Relaxed surfaces of HgCl2 (Pnnm)

Miller indices refer to the conventional cell with roughly a = 4.3 Å, b = 6.5 Å, c = 6.1 Å. A slab's termination, or an adsorbate's site, needn't be the most stable one. Unless it was free, the lattice is the bulk crystal's, which may come from another functional.

A (011) slab (16 Cl and 8 Hg atoms), relaxed in r2SCAN:
24
Lattice="4.2892 0 0 0 8.9265 0 0 0 29.9188" pbc="T T F"
Cl 2.747 1.182 7.024
Cl 3.687 5.646 7.024
Hg 2.232 4.429 8.321
Hg 4.202 8.892 8.321
Cl 0.732 3.145 9.515
Cl 1.413 7.608 9.515
Cl 3.608 1.001 11.519
Cl 2.826 5.464 11.519
Hg 0.014 4.17 12.725
Hg 2.131 8.633 12.725
Cl 1.486 2.877 13.94
Cl 0.658 7.34 13.94
Cl 2.803 0.701 15.979
Cl 3.631 5.164 15.979
Hg 2.158 3.872 17.193
Hg 4.275 8.335 17.193
Cl 0.681 2.577 18.4
Cl 1.463 7.041 18.4
Cl 3.557 0.433 20.404
Cl 2.877 4.897 20.404
Hg 0.088 3.612 21.598
Hg 2.057 8.076 21.598
Cl 1.542 2.396 22.895
Cl 0.602 6.859 22.895

A (011) slab (16 Cl and 8 Hg atoms), relaxed in r2SCAN with the first 14 atoms held:
24
Lattice="4.2892 0 0 0 8.9265 0 0 0 31.954" pbc="T T F"
Hg 0 0 11.523
Hg 2.145 4.463 11.523
Cl 0.666 3.171 12.733
Cl 1.478 7.635 12.733
Cl 3.623 0.997 14.768
Cl 2.811 5.46 14.768
Hg 0 4.168 15.977
Hg 2.145 8.632 15.977
Cl 1.478 2.876 17.186
Cl 0.666 7.34 17.186
Cl 2.811 0.702 19.221
Cl 3.623 5.165 19.221
Hg 2.145 3.873 20.431
Hg 0 8.336 20.431
Cl 2.183 1.975 6.383
Hg 3.673 0.521 7.339
Cl 0.877 7.933 8.222
Cl 3.598 5.682 10.24
Cl 2.851 1.334 10.301
Cl 0.706 2.539 21.653
Cl 1.454 7.118 21.714
Cl 3.022 4.867 23.732
Hg 1.528 3.352 24.615
Cl 0.038 1.898 25.571

A (012) slab (20 Cl and 10 Hg atoms), relaxed in r2SCAN:
30
Lattice="4.2892 0 0 0 14.3912 0 0 0 28.0708" pbc="T T F"
Cl 2.841 1.812 7.082
Hg 0.008 0.277 7.999
Cl 3.725 5.862 8.3
Cl 1.473 12.992 8.59
Hg 2.276 4.318 9.207
Cl 2.722 9.83 9.698
Cl 0.758 2.768 10.004
Hg 4.214 8.309 10.555
Cl 3.578 0.14 11.234
Cl 1.414 6.727 11.36
Hg 2.095 12.882 11.887
Cl 0.595 11.275 12.56
Cl 2.83 4.089 12.677
Hg 0.025 2.513 13.462
Cl 3.614 8.534 13.845
Cl 1.469 0.881 14.226
Hg 2.169 6.902 14.609
Cl 0.685 5.327 15.394
Cl 2.74 12.531 15.511
Hg 4.239 10.924 16.184
Cl 3.559 2.688 16.711
Cl 1.434 9.275 16.837
Hg 2.069 1.106 17.516
Cl 2.903 6.648 18.067
Cl 0.578 13.976 18.373
Hg 0.132 5.097 18.864
Cl 3.617 10.814 19.48
Cl 1.581 3.553 19.77
Hg 2.153 9.138 20.072
Cl 0.696 7.603 20.989

A (001) slab (12 Cl and 6 Hg atoms), relaxed in r2SCAN:
18
Lattice="4.2892 0 0 0 6.5173 0 0 0 29.3896" pbc="T T F"
Cl 2.81 1.753 7.072
Cl 1.479 4.765 7.072
Hg 0 0 7.232
Cl 0.665 1.489 10.12
Hg 2.145 3.259 10.068
Cl 3.624 5.028 10.12
Hg 0 0 13.192
Cl 2.811 1.769 13.172
Cl 1.478 4.749 13.172
Cl 0.666 1.49 16.217
Hg 2.145 3.259 16.198
Cl 3.623 5.027 16.217
Hg 0 0 19.322
Cl 2.81 1.769 19.269
Cl 1.48 4.748 19.269
Hg 2.145 3.259 22.157
Cl 0.665 1.506 22.317
Cl 3.624 5.011 22.317

A (021) slab (20 Cl and 10 Hg atoms), relaxed in r2SCAN with the first 14 atoms held:
30
Lattice="4.2892 0 0 0 13.8314 0 0 0 30.1954" pbc="T T F"
Cl 0.666 8.772 11.629
Cl 2.811 11.594 12.818
Hg 2.145 1.155 12.942
Cl 1.478 4.546 13.066
Cl 3.623 7.369 14.256
Hg 0 10.76 14.379
Cl 0.666 0.321 14.503
Cl 2.811 3.143 15.693
Hg 2.145 6.535 15.816
Cl 1.478 9.927 15.94
Cl 3.623 12.749 17.13
Hg 0 2.309 17.253
Cl 0.666 5.701 17.377
Cl 2.811 8.523 18.567
Cl 2.497 0.363 7.186
Cl 3.608 10.203 8.387
Hg 4.004 13.448 8.74
Cl 2.78 6.121 9.927
Hg 2.165 9.547 10.055
Cl 1.236 12.752 10.339
Cl 3.581 1.959 11.322
Hg 4.253 5.399 11.541
Hg 2.108 11.897 18.654
Cl 1.437 1.505 18.873
Cl 3.381 4.544 19.856
Hg 0.02 7.748 20.14
Cl 0.636 11.175 20.269
Hg 1.86 3.847 21.456
Cl 1.463 7.092 21.808
Cl 0.353 3.101 23.009
